Relaxed point defects in Ca5Mg4N6 (C2/m)

Each is one defect in a periodic cell, named by the atoms that it adds and removes. Nearby atoms may have rearranged, and its site needn't be the most stable one. Unless it was free, the lattice is the bulk crystal's, which may come from another functional.

La in place of one Ca atom (Ca29LaMg24N36, charge -1, atomic moments summing to 0.8 μB), relaxed in HSE06:
90
Lattice="0 -10.9561 0 9.5933 -5.4781 0.1033 0.0257 0 12.2678" pbc="T T T"
Ca 6.429 -14.539 0.071
Ca 9.576 -12.918 0.109
Ca 6.396 -10.959 0.073
Ca 6.415 -7.376 0.078
La 9.591 -5.481 0.104
N 8.361 -10.948 1.636
N 5.174 -5.478 1.59
N 5.419 -12.905 1.712
N 1.995 -10.93 1.677
N 5.424 -9 1.696
N 2.228 -7.42 1.659
N 2.222 -3.531 1.66
N 8.628 -14.435 1.834
N 8.589 -7.427 1.788
Ca 1.076 -5.485 2.137
Ca 4.291 -10.95 2.213
Mg 4.249 -7.339 2.214
Mg 4.251 -3.618 2.208
Mg 1.056 -1.873 2.234
Mg 7.439 -12.794 2.279
Mg 1.073 -9.07 2.259
Mg 7.444 -9.106 2.266
Ca 7.464 -5.45 2.296
Mg 5.355 -12.816 4.006
Mg 5.361 -9.097 4.01
Mg 2.173 -7.311 3.992
Mg 8.544 -7.342 4.049
Mg 2.169 -3.638 3.974
Mg 8.562 -14.546 4.061
Ca 2.124 -10.957 4.053
Ca 8.527 -10.954 4.077
Ca 5.3 -5.478 4.052
N 1 -8.983 4.543
N 4.195 -7.435 4.547
N 4.191 -3.525 4.548
N 0.983 -1.974 4.505
N 7.376 -12.892 4.606
N 7.382 -9.015 4.595
N 1.236 -5.478 4.616
N 4.442 -10.958 4.664
N 7.619 -5.469 4.734
Ca 0.015 -7.384 6.149
Ca 0.013 -3.577 6.115
Ca 0.013 -0.003 6.132
Ca 6.406 -14.526 6.195
Ca 6.413 -10.971 6.175
Ca 3.211 -9.048 6.162
Ca 6.404 -7.395 6.206
Ca 3.208 -5.472 6.192
Ca 3.219 -1.918 6.173
N 2.001 -10.971 7.633
N 5.177 -5.485 7.704
N 5.429 -12.917 7.818
N 8.384 -10.965 7.752
N 5.427 -9.007 7.823
N 8.623 -7.459 7.827
N 2.236 -7.427 7.773
N 2.246 -3.55 7.762
N 8.635 -14.469 7.861
Ca 4.32 -10.963 8.315
Mg 1.073 -9.1 8.32
Ca 1.093 -5.487 8.291
Ca 7.496 -5.489 8.314
Mg 1.061 -1.894 8.307
Mg 7.45 -12.805 8.394
Mg 7.449 -9.131 8.374
Mg 4.257 -7.346 8.359
Mg 4.267 -3.627 8.361
Mg 8.56 -14.571 10.135
Ca 2.16 -10.989 10.069
Mg 8.55 -7.374 10.109
Mg 2.175 -7.338 10.102
Mg 2.182 -3.646 10.089
Mg 5.367 -12.824 10.16
Ca 8.545 -10.96 10.231
Mg 5.374 -9.102 10.152
Ca 5.329 -5.494 10.155
N 0.996 -2.004 10.536
N 1.028 -9.017 10.579
N 7.397 -12.911 10.708
N 7.395 -9.024 10.709
N 4.195 -7.443 10.67
N 1.26 -5.493 10.732
N 7.625 -5.515 10.69
N 4.202 -3.539 10.658
N 4.448 -10.963 10.777
Ca 3.211 -9.064 12.289
Ca 3.225 -5.482 12.296
Ca 0.043 -3.526 12.258
Ca 3.186 -1.903 12.296

La in place of one Ca atom (Ca29LaMg24N36, charge -3), relaxed in HSE06:
90
Lattice="0 -10.9561 0 9.5933 -5.4781 0.1033 0.0257 0 12.2678" pbc="T T T"
La 0.005 -10.949 0
Ca 3.109 -1.857 0.034
Ca 6.49 -14.559 0.072
Ca 9.564 -12.958 0.12
Ca 6.398 -10.944 0.083
Ca 6.472 -7.326 0.106
N 5.168 -5.464 1.597
N 5.413 -12.878 1.737
N 2.012 -10.914 1.721
N 8.33 -10.934 1.679
N 5.435 -8.987 1.714
N 2.218 -7.4 1.672
N 2.213 -3.521 1.672
N 8.561 -7.406 1.841
N 8.611 -14.404 1.893
Ca 1.051 -5.469 2.121
Ca 4.295 -10.925 2.229
Mg 1.068 -9.069 2.249
Mg 4.247 -7.336 2.188
Mg 4.252 -3.596 2.18
Mg 1.048 -1.842 2.218
Mg 7.424 -12.776 2.288
Mg 7.443 -9.095 2.275
Ca 7.461 -5.42 2.336
Mg 5.346 -12.801 4.013
Mg 5.368 -9.073 4.02
Mg 2.168 -7.294 3.978
Ca 5.292 -5.472 4.034
Mg 2.171 -3.62 3.96
Mg 8.568 -14.513 4.078
Ca 2.121 -10.946 4.063
Ca 8.523 -10.948 4.081
Mg 8.536 -7.329 4.051
N 0.977 -1.964 4.511
N 7.368 -12.871 4.637
N 1.004 -8.967 4.567
N 7.387 -9.009 4.625
N 4.189 -7.422 4.554
N 1.23 -5.458 4.613
N 4.193 -3.516 4.557
N 4.445 -10.936 4.68
N 7.611 -5.447 4.765
Ca 0.015 -10.952 6.137
Ca 6.406 -14.519 6.195
Ca 6.416 -10.958 6.191
Ca 9.599 -9.051 6.209
Ca 3.207 -9.044 6.154
Ca 0.027 -7.367 6.165
Ca 6.418 -7.372 6.219
Ca 3.207 -5.457 6.185
Ca 3.22 -1.897 6.18
N 2.015 -10.971 7.608
N 5.18 -5.482 7.694
N 2.257 -3.546 7.738
N 5.431 -12.902 7.819
N 8.395 -10.956 7.76
N 5.437 -8.994 7.82
N 2.237 -7.411 7.751
N 8.621 -7.448 7.807
N 8.646 -14.451 7.864
Ca 4.334 -10.944 8.34
Mg 1.086 -9.09 8.322
Ca 1.102 -5.471 8.292
Ca 7.504 -5.469 8.312
Mg 1.058 -1.905 8.297
Mg 7.453 -12.794 8.414
Mg 7.457 -9.121 8.398
Mg 4.256 -7.345 8.354
Mg 4.28 -3.617 8.363
Ca 2.164 -10.997 10.037
Mg 2.181 -7.325 10.1
Mg 8.559 -7.345 10.127
Ca 5.328 -5.493 10.145
Mg 2.202 -3.645 10.087
Mg 8.576 -14.573 10.156
Mg 5.372 -12.82 10.193
Mg 5.378 -9.081 10.188
Ca 8.572 -10.945 10.253
N 1.063 -9.012 10.533
N 1.016 -2.016 10.48
N 4.213 -3.539 10.638
N 7.412 -12.895 10.703
N 7.407 -9.014 10.704
N 4.189 -7.431 10.661
N 1.293 -5.484 10.695
N 7.612 -5.502 10.655
N 4.455 -10.952 10.777
Ca 3.152 -9.091 12.27
Ca 3.224 -5.477 12.292
Ca 0.061 -3.459 12.255

La in place of one Ca atom (Ca29LaMg24N36, charge -2, atomic moments summing to 0.3 μB), relaxed in HSE06:
90
Lattice="0 -10.9561 0 9.5933 -5.4781 0.1033 0.0257 0 12.2678" pbc="T T T"
Ca 6.469 -14.569 0.073
Ca 9.588 -12.961 0.104
Ca 6.4 -10.956 0.076
Ca 6.477 -7.35 0.085
N 8.346 -10.953 1.645
N 5.172 -5.476 1.586
N 5.421 -12.902 1.71
N 2.01 -10.95 1.723
N 5.435 -9.004 1.706
N 2.224 -7.425 1.656
N 2.22 -3.531 1.656
N 8.596 -7.448 1.839
N 8.605 -14.437 1.856
Ca 1.066 -5.481 2.109
Ca 4.293 -10.951 2.216
Mg 1.064 -9.092 2.242
Mg 4.254 -7.347 2.187
Mg 4.252 -3.612 2.186
Mg 1.063 -1.866 2.242
Mg 7.435 -12.794 2.276
Mg 7.446 -9.114 2.272
Ca 7.472 -5.465 2.314
Mg 5.357 -12.816 4.004
Mg 5.367 -9.095 4.006
Mg 2.171 -7.312 3.966
Ca 5.296 -5.483 4.036
Mg 2.174 -3.643 3.964
Mg 8.563 -14.541 4.056
Ca 2.128 -10.958 4.069
Ca 8.535 -10.959 4.069
Mg 8.552 -7.355 4.052
N 1.001 -8.982 4.542
N 4.194 -7.439 4.54
N 4.197 -3.527 4.542
N 0.991 -1.981 4.522
N 7.378 -12.886 4.615
N 7.386 -9.026 4.609
N 1.239 -5.478 4.603
N 4.452 -10.955 4.667
N 7.615 -5.474 4.748
Ca 0.023 -7.383 6.138
Ca 0.017 -3.58 6.116
Ca 0.017 -0.004 6.127
Ca 6.412 -14.526 6.19
Ca 6.422 -10.966 6.174
Ca 3.212 -9.046 6.155
Ca 6.417 -7.396 6.202
Ca 3.208 -5.477 6.182
Ca 3.223 -1.918 6.167
N 2.016 -10.967 7.607
N 2.244 -7.416 7.747
N 5.177 -5.488 7.69
N 2.255 -3.556 7.743
N 8.639 -14.463 7.834
N 5.435 -12.915 7.813
N 8.392 -10.965 7.753
N 5.439 -9.003 7.819
N 8.633 -7.46 7.816
Ca 4.335 -10.958 8.318
Mg 1.078 -9.087 8.305
Ca 1.096 -5.483 8.286
Ca 7.501 -5.486 8.288
Mg 1.071 -1.9 8.301
Mg 7.457 -12.8 8.393
Mg 7.462 -9.129 8.39
Mg 4.263 -7.349 8.352
Mg 4.276 -3.626 8.353
Ca 2.162 -10.975 10.04
Mg 8.567 -14.578 10.116
Mg 8.569 -7.351 10.115
Mg 2.183 -7.33 10.085
Ca 5.337 -5.493 10.141
Mg 2.197 -3.647 10.081
Mg 5.379 -12.83 10.171
Ca 8.566 -10.962 10.248
Mg 5.379 -9.094 10.169
N 1.033 -8.996 10.519
N 1.028 -2.002 10.503
N 7.62 -5.493 10.635
N 4.211 -3.541 10.648
N 7.41 -12.911 10.701
N 7.409 -9.018 10.701
N 4.195 -7.439 10.65
N 1.286 -5.489 10.71
N 4.461 -10.965 10.769
Ca 3.158 -9.093 12.271
Ca 3.23 -5.485 12.282
Ca 0.044 -3.483 12.252
Ca 3.158 -1.871 12.282
La 0.029 -0.004 12.265
